Relaxed surfaces of NiPdO4 (P21/c)

Miller indices refer to the conventional cell with roughly a = 5.9 Å, b = 4.5 Å, c = 9.3 Å, beta = 90.3°. A slab's termination, or an adsorbate's site, needn't be the most stable one. Unless it was free, the lattice is the bulk crystal's, which may come from another functional.

A (010) slab (12 Ni, 48 O and 12 Pd atoms), relaxed in r2SCAN+rVV10:
72
Lattice="5.8543 0 0 0.0185 9.4486 0 0 0 27.2551" pbc="T T F"
O 1.749 6.986 6.699
O 2.937 6.708 7.086
O 5.003 9.043 7.21
O 2.281 9.271 7.544
Pd 0.764 8.142 8.166
Ni 3.62 8.151 8.184
Pd 4.998 1.295 8.301
O 5.036 7.129 8.736
Ni 2.238 1.04 8.882
O 0.603 0.497 9.29
O 2.26 7.538 9.329
O 3.757 0.299 9.364
O 5.019 2.904 9.41
O 0.821 5.134 9.389
O 2.277 2.721 9.496
O 3.552 5.049 9.456
Pd 5.088 5.979 10.314
Ni 2.21 5.982 10.352
Pd 0.748 3.477 10.504
Ni 3.626 3.495 10.523
O 2.255 4.386 11.407
O 0.786 6.592 11.356
O 3.593 6.65 11.41
O 5.049 4.331 11.452
O 5.06 9.01 11.537
O 0.796 1.868 11.613
O 3.583 1.933 11.566
O 2.28 9.112 11.594
Pd 0.767 8.181 12.487
Ni 3.646 8.189 12.48
Ni 2.214 1.252 12.643
Pd 5.089 1.252 12.631
O 3.576 0.331 13.518
O 5.058 7.582 13.518
O 0.802 0.41 13.575
O 2.281 7.522 13.561
O 2.272 2.797 13.694
O 5.048 2.857 13.737
O 0.811 5.134 13.68
O 3.585 5.055 13.737
Ni 2.223 5.976 14.612
Pd 5.098 5.976 14.624
Pd 0.758 3.457 14.769
Ni 3.636 3.465 14.776
O 0.805 6.592 15.642
O 5.051 4.285 15.718
O 2.27 4.388 15.662
O 3.592 6.657 15.689
O 3.583 1.926 15.845
O 2.265 9.111 15.848
O 5.058 9.056 15.804
O 0.777 1.867 15.899
Ni 3.635 8.219 16.732
Pd 0.757 8.201 16.751
Ni 2.201 1.258 16.903
Pd 5.079 1.255 16.941
O 3.543 0.325 17.799
O 2.286 7.446 17.759
O 5.029 7.628 17.845
O 0.811 0.41 17.866
O 2.251 2.813 17.926
O 3.766 5.024 17.891
O 0.612 5.222 17.965
Ni 2.247 5.764 18.373
O 5.027 2.405 18.52
Pd 5.007 6.02 18.954
Pd 0.755 3.417 19.089
Ni 3.61 3.427 19.071
O 2.271 4.547 19.711
O 4.994 4.319 20.045
O 2.928 1.984 20.169
O 1.74 2.262 20.556

A (011) slab (12 Ni, 48 O and 12 Pd atoms), relaxed in r2SCAN+rVV10:
72
Lattice="5.8543 0 0 0.0185 10.3668 0 0 0 25.5127" pbc="T T F"
O 5.034 5.408 7.337
O 2.304 5.469 7.298
O 5.036 1.716 7.835
O 2.289 1.76 7.922
O 3.6 7.568 8.181
O 0.814 7.68 8.166
Pd 0.749 0.565 8.343
Pd 0.763 5.7 8.446
Ni 3.649 0.613 8.458
Ni 3.65 5.723 8.483
O 5.042 9.837 8.623
O 0.81 3.766 8.729
O 3.589 3.856 8.749
O 2.315 9.786 8.689
Ni 2.232 8.039 9.37
Pd 5.106 8.04 9.383
Ni 2.223 2.845 9.477
Pd 5.101 2.85 9.476
O 5.069 6.101 9.7
O 2.27 6.202 9.671
O 0.812 1.666 9.995
O 3.58 1.675 9.989
O 0.82 8.224 10.556
O 3.594 8.239 10.636
O 2.273 3.881 11.021
O 5.062 3.915 11.101
O 5.069 10.356 11.639
O 2.271 0.04 11.73
O 3.588 5.901 12.036
O 0.819 5.996 12.024
Pd 0.778 9.229 12.221
Ni 3.653 9.237 12.212
Pd 0.769 4.02 12.282
Ni 3.644 4.025 12.286
O 0.807 2.09 12.567
O 3.585 2.169 12.554
O 5.065 8.277 12.946
O 2.288 8.198 12.959
Ni 2.229 6.342 13.227
Pd 5.104 6.347 13.231
Ni 2.22 1.13 13.301
Pd 5.095 1.138 13.291
O 5.054 4.371 13.488
O 2.285 4.466 13.476
O 3.602 10.327 13.783
O 0.804 0.011 13.874
O 0.811 6.451 14.412
O 3.6 6.486 14.492
O 2.279 2.128 14.877
O 5.053 2.143 14.956
O 2.292 8.691 15.524
O 5.06 8.701 15.518
O 3.603 4.165 15.842
O 0.804 4.265 15.813
Pd 0.772 7.516 16.037
Ni 3.65 7.522 16.036
Pd 0.766 2.326 16.13
Ni 3.641 2.328 16.143
O 3.557 0.581 16.823
O 2.284 6.51 16.764
O 5.063 6.601 16.784
O 0.831 0.529 16.89
Ni 2.223 4.644 17.029
Pd 5.11 4.667 17.067
Ni 2.223 9.754 17.054
Pd 5.124 9.802 17.169
O 5.059 2.687 17.346
O 2.272 2.799 17.331
O 3.584 8.607 17.59
O 0.837 8.651 17.678
O 3.569 4.898 18.214
O 0.838 4.959 18.175

A (011) slab (20 Ni, 80 O and 20 Pd atoms), relaxed in r2SCAN+rVV10 with the first 48 atoms held:
120
Lattice="5.8543 0 0 0.0185 10.3668 0 0 0 33.2881" pbc="T T F"
O 2.287 8.201 12.914
O 5.066 8.278 12.886
Ni 2.23 6.349 13.217
Pd 5.104 6.356 13.224
Ni 2.22 1.116 13.326
Pd 5.095 1.126 13.327
O 5.055 4.377 13.5
O 2.282 4.472 13.484
O 3.6 10.292 13.771
O 0.827 10.342 13.853
O 0.816 6.468 14.408
O 3.595 6.498 14.485
O 2.278 2.114 14.915
O 5.057 2.144 14.992
O 5.065 8.636 15.548
O 2.291 8.687 15.629
O 3.591 4.14 15.917
O 0.817 4.234 15.901
Pd 0.778 7.486 16.074
Ni 3.652 7.496 16.074
Pd 0.769 2.256 16.177
Ni 3.643 2.263 16.184
O 0.807 0.334 16.515
O 3.586 0.411 16.487
O 2.287 6.446 16.801
O 5.066 6.523 16.773
Ni 2.23 4.594 17.104
Pd 5.104 4.601 17.112
Ni 2.239 9.728 17.214
Pd 5.113 9.738 17.214
O 5.055 2.622 17.387
O 2.282 2.717 17.371
O 3.6 8.537 17.659
O 0.827 8.587 17.74
O 0.816 4.713 18.296
O 3.595 4.743 18.373
O 2.278 0.359 18.803
O 5.057 0.389 18.88
O 5.065 6.881 19.436
O 2.291 6.932 19.517
O 3.591 2.385 19.804
O 0.817 2.479 19.788
Pd 0.778 5.731 19.962
Ni 3.652 5.741 19.962
Pd 0.769 0.501 20.064
Ni 3.643 0.508 20.072
O 0.825 8.945 20.403
O 3.604 9.023 20.374
O 2.304 5.447 7.291
O 5.034 5.388 7.33
O 5.035 1.724 7.841
O 2.289 1.767 7.928
O 0.814 7.668 8.137
O 3.599 7.558 8.153
Pd 0.748 0.57 8.339
Pd 0.763 5.691 8.436
Ni 3.649 0.615 8.453
Ni 3.649 5.715 8.473
O 5.042 9.836 8.596
O 0.809 3.762 8.744
O 2.315 9.784 8.662
O 3.589 3.853 8.763
Ni 2.231 8.037 9.339
Pd 5.106 8.039 9.351
Ni 2.222 2.84 9.489
Pd 5.1 2.846 9.489
O 5.068 6.103 9.684
O 2.27 6.204 9.656
O 0.813 1.66 10.001
O 3.579 1.669 9.994
O 0.82 8.238 10.517
O 3.593 8.255 10.597
O 2.274 3.87 11.037
O 5.06 3.907 11.116
O 5.047 0.016 11.645
O 2.273 0.061 11.731
O 3.59 5.897 12.031
O 0.818 5.992 12.018
Pd 0.778 9.236 12.187
Ni 3.653 9.243 12.184
Pd 0.768 4.018 12.296
Ni 3.644 4.022 12.301
O 0.806 2.09 12.612
O 3.586 2.169 12.6
O 2.287 4.687 20.688
O 5.067 4.766 20.676
Ni 2.229 2.834 20.987
Pd 5.105 2.838 20.992
Ni 2.239 7.98 21.104
Pd 5.113 7.987 21.101
O 5.055 0.864 21.271
O 2.283 0.96 21.257
O 0.826 6.841 21.643
O 3.6 6.795 21.557
O 0.813 2.949 22.172
O 3.599 2.986 22.251
O 2.299 8.968 22.691
O 5.072 8.985 22.771
O 2.294 5.187 23.295
O 5.06 5.197 23.288
O 3.603 0.653 23.633
O 0.805 0.754 23.604
Pd 0.773 4.011 23.799
Ni 3.65 4.016 23.799
Pd 0.786 9.185 23.937
Ni 3.66 9.186 23.949
O 2.284 3.004 24.525
O 5.064 3.094 24.544
O 3.577 7.439 24.626
O 0.85 7.387 24.692
Ni 2.223 1.141 24.815
Ni 2.224 6.241 24.835
Pd 5.11 1.165 24.852
Pd 5.125 6.287 24.95
O 2.292 9.666 25.135
O 5.077 9.555 25.151
O 0.838 5.133 25.447
O 3.584 5.09 25.36
O 3.569 1.409 25.997
O 0.839 1.469 25.958
